Relaxed structures: P63/mmc Mg(10-11) on Fm-3m HoN(100)

5 cells of Mg(10-11) on 8 of HoN(100), with [1-10-1] along [01-3]; the film is strained by +3.8% and −2.5% in the plane and −0.5% along its normal. The learned potential PET-MAD placed the film on the substrate, for up to three pairs of terminations. DFT then relaxed up to 6 Å on each side of the interface, with the rest of the substrate held and the rest of the film rigid, and the same atoms of each slab alone.

The interface (Ho80Mg50N80), relaxed in r2SCAN+rVV10:
210
Lattice="3.4255 6.8509 0 -10.2764 6.8509 0 0 0 48" pbc="T T F"
Ho -1.713 1.711 6.958
N -3.43 3.423 7
N -0.004 3.423 7
Ho -5.138 5.136 6.958
Ho -1.713 5.136 6.958
Ho 1.713 5.136 6.958
N -6.855 6.848 7
N -3.43 6.848 7
N -0.004 6.848 7
N 3.421 6.848 7
Ho -8.564 8.562 6.958
Ho -5.138 8.562 6.958
Ho -1.713 8.562 6.958
N -6.855 10.274 7
N -3.43 10.274 7
Ho -5.138 11.987 6.958
N -1.717 1.713 9.335
N -5.142 5.138 9.335
N -1.717 5.138 9.335
N 1.709 5.138 9.335
N -8.568 8.563 9.335
N -5.142 8.563 9.335
N -1.717 8.563 9.335
N -5.142 11.989 9.335
Ho -3.423 3.425 9.353
Ho 0.002 3.425 9.353
Ho -10.274 6.851 9.353
Ho -6.849 6.851 9.353
Ho -3.423 6.851 9.353
Ho 0.002 6.851 9.353
Ho -6.849 10.276 9.353
Ho -3.423 10.276 9.353
N 0 0 11.822
Ho -1.713 1.713 11.822
N -3.425 3.425 11.822
N 0 3.425 11.822
Ho -5.138 5.138 11.822
Ho -1.713 5.138 11.822
Ho 1.713 5.138 11.822
N -6.851 6.851 11.822
N -3.425 6.851 11.822
N 0 6.851 11.822
Ho -8.564 8.564 11.822
Ho -5.138 8.564 11.822
Ho -1.713 8.564 11.822
N -6.851 10.276 11.822
N -3.425 10.276 11.822
Ho -5.138 11.989 11.822
Ho 0 0 14.244
N -1.713 1.713 14.244
Ho -3.425 3.425 14.244
Ho 0 3.425 14.244
N -5.138 5.138 14.244
N -1.713 5.138 14.244
N 1.713 5.138 14.244
Ho -6.851 6.851 14.244
Ho -3.425 6.851 14.244
Ho 0 6.851 14.244
N -8.564 8.564 14.244
N -5.138 8.564 14.244
N -1.713 8.564 14.244
Ho -6.851 10.276 14.244
Ho -3.425 10.276 14.244
N -5.138 11.989 14.244
N 0 0 16.666
Ho -1.713 1.713 16.666
N -3.425 3.425 16.666
N 0 3.425 16.666
Ho -5.138 5.138 16.666
Ho -1.713 5.138 16.666
Ho 1.713 5.138 16.666
N -6.851 6.851 16.666
N -3.425 6.851 16.666
N 0 6.851 16.666
Ho -8.564 8.564 16.666
Ho -5.138 8.564 16.666
Ho -1.713 8.564 16.666
N -6.851 10.276 16.666
N -3.425 10.276 16.666
Ho -5.138 11.989 16.666
Ho 0 0 19.088
N -1.713 1.713 19.088
Ho -3.425 3.425 19.088
Ho 0 3.425 19.088
N -5.138 5.138 19.088
N -1.713 5.138 19.088
N 1.713 5.138 19.088
Ho -6.851 6.851 19.088
Ho -3.425 6.851 19.088
Ho 0 6.851 19.088
N -8.564 8.564 19.088
N -5.138 8.564 19.088
N -1.713 8.564 19.088
Ho -6.851 10.276 19.088
Ho -3.425 10.276 19.088
N -5.138 11.989 19.088
N 0 0 21.511
Ho -1.713 1.713 21.511
N -3.425 3.425 21.511
N 0 3.425 21.511
Ho -5.138 5.138 21.511
Ho -1.713 5.138 21.511
Ho 1.713 5.138 21.511
N -6.851 6.851 21.511
N -3.425 6.851 21.511
N 0 6.851 21.511
Ho -8.564 8.564 21.511
Ho -5.138 8.564 21.511
Ho -1.713 8.564 21.511
N -6.851 10.276 21.511
N -3.425 10.276 21.511
Ho -5.138 11.989 21.511
Ho 0 0 23.933
N -1.713 1.713 23.933
Ho -3.425 3.425 23.933
Ho 0 3.425 23.933
N -5.138 5.138 23.933
N -1.713 5.138 23.933
N 1.713 5.138 23.933
Ho -6.851 6.851 23.933
Ho -3.425 6.851 23.933
Ho 0 6.851 23.933
N -8.564 8.564 23.933
N -5.138 8.564 23.933
N -1.713 8.564 23.933
Ho -6.851 10.276 23.933
Ho -3.425 10.276 23.933
N -5.138 11.989 23.933
Ho -1.712 1.715 26.321
Ho -5.137 5.147 26.331
Ho -1.714 5.138 26.327
Ho 1.712 5.126 26.328
Ho -8.554 8.565 26.343
Ho -5.143 8.565 26.346
Ho -1.714 8.559 26.326
Ho -5.139 11.989 26.339
N -3.425 3.428 26.375
N -0.003 3.427 26.389
N -3.426 6.846 26.398
N -0.004 6.846 26.374
N 3.418 6.847 26.365
N -6.841 6.855 26.405
N -6.852 10.275 26.402
N -3.419 10.28 26.375
Ho 3.401 6.837 28.649
N -1.731 1.716 28.745
Ho -3.414 3.412 28.679
Ho -0.002 3.434 28.71
Ho -3.433 6.845 28.719
Ho -0.005 6.849 28.68
N -1.69 8.545 28.738
N -8.593 8.557 28.733
Ho -3.41 10.296 28.666
N -5.133 12.004 28.749
N -5.125 5.114 28.783
N -1.712 5.126 28.776
N 1.699 5.157 28.768
Ho -6.84 6.859 28.761
N -5.092 8.584 28.765
Ho -6.852 10.264 28.766
Mg -8.909 8.406 30.845
Mg -1.756 5.105 30.942
Mg -1.621 8.503 30.895
Mg -5.211 12.058 30.941
Mg -1.741 1.717 30.957
Mg -5.108 4.872 30.984
Mg 1.696 5.363 30.969
Mg -4.711 8.785 30.964
Mg -6.537 7.081 32.161
Mg -7.105 10.035 32.164
Mg 0.185 3.604 33.051
Mg -0.485 6.668 33.16
Mg -3.046 3.501 33.29
Mg -3.756 6.491 33.283
Mg -2.347 9.109 33.681
Mg -3.792 11.658 33.662
Mg -8.646 7.791 33.807
Mg -1.348 1.055 34.002
Mg -6.921 12.068 34.056
Mg -5.396 9.087 34.167
Mg -5.148 4.243 35.996
Mg 1.018 5.613 35.996
Mg -6.518 6.983 35.996
Mg -0.352 8.354 35.996
Mg -7.888 9.724 35.996
Mg -0.851 2.968 36.377
Mg -2.222 5.709 36.377
Mg -9.757 7.079 36.377
Mg -3.592 8.449 36.377
Mg -4.962 11.19 36.377
Mg -3.225 3.493 38.39
Mg -4.595 6.234 38.39
Mg 1.571 7.604 38.39
Mg -5.965 8.974 38.39
Mg -7.335 11.714 38.39
Mg 1.064 2.212 38.789
Mg -0.307 4.953 38.789
Mg -7.843 6.323 38.789
Mg -1.677 7.693 38.789
Mg -3.047 10.433 38.789
Mg -1.317 2.735 40.833
Mg -2.687 5.475 40.833
Mg -10.223 6.846 40.833
Mg -4.057 8.216 40.833
Mg -5.427 10.956 40.833
Mg 1.647 4.216 41.153
Mg -5.889 5.587 41.153
Mg 0.277 6.957 41.153
Mg -7.259 8.327 41.153
Mg -1.093 9.697 41.153

The strained slab of P63/mmc Mg(10-11) alone (Mg50), relaxed in r2SCAN+rVV10:
50
Lattice="3.4255 6.8509 0 -10.2764 6.8509 0 0 0 23.04" pbc="T T F"
Mg -0.063 1.623 6.454
Mg -1.433 4.363 6.454
Mg -2.804 7.103 6.454
Mg -4.174 9.844 6.454
Mg -5.544 12.584 6.454
Mg -4.625 4.471 6.775
Mg 1.541 5.841 6.775
Mg -5.995 7.211 6.775
Mg 0.171 8.582 6.775
Mg -7.365 9.952 6.775
Mg 0.524 3.624 8.831
Mg -7.012 4.994 8.831
Mg -0.846 6.364 8.831
Mg -8.382 7.735 8.831
Mg -2.216 9.105 8.831
Mg -1.356 0.972 9.236
Mg -2.726 3.712 9.236
Mg -4.096 6.452 9.236
Mg -5.466 9.193 9.236
Mg -6.837 11.933 9.236
Mg -5.118 4.229 11.331
Mg 1.048 5.599 11.331
Mg -6.488 6.969 11.331
Mg -0.322 8.339 11.331
Mg -7.858 9.709 11.331
Mg -0.821 2.954 11.712
Mg -2.192 5.694 11.712
Mg -9.727 7.064 11.712
Mg -3.562 8.435 11.712
Mg -4.932 11.175 11.712
Mg -3.195 3.479 13.725
Mg -4.565 6.219 13.725
Mg 1.601 7.589 13.725
Mg -5.935 8.959 13.725
Mg -7.305 11.7 13.725
Mg 1.094 2.198 14.124
Mg -0.277 4.938 14.124
Mg -7.813 6.308 14.124
Mg -1.647 7.678 14.124
Mg -3.017 10.419 14.124
Mg -1.287 2.721 16.168
Mg -2.657 5.461 16.168
Mg -10.193 6.831 16.168
Mg -4.027 8.201 16.168
Mg -5.397 10.942 16.168
Mg 1.677 4.202 16.488
Mg -5.859 5.572 16.488
Mg 0.307 6.942 16.488
Mg -7.229 8.312 16.488
Mg -1.063 9.682 16.488
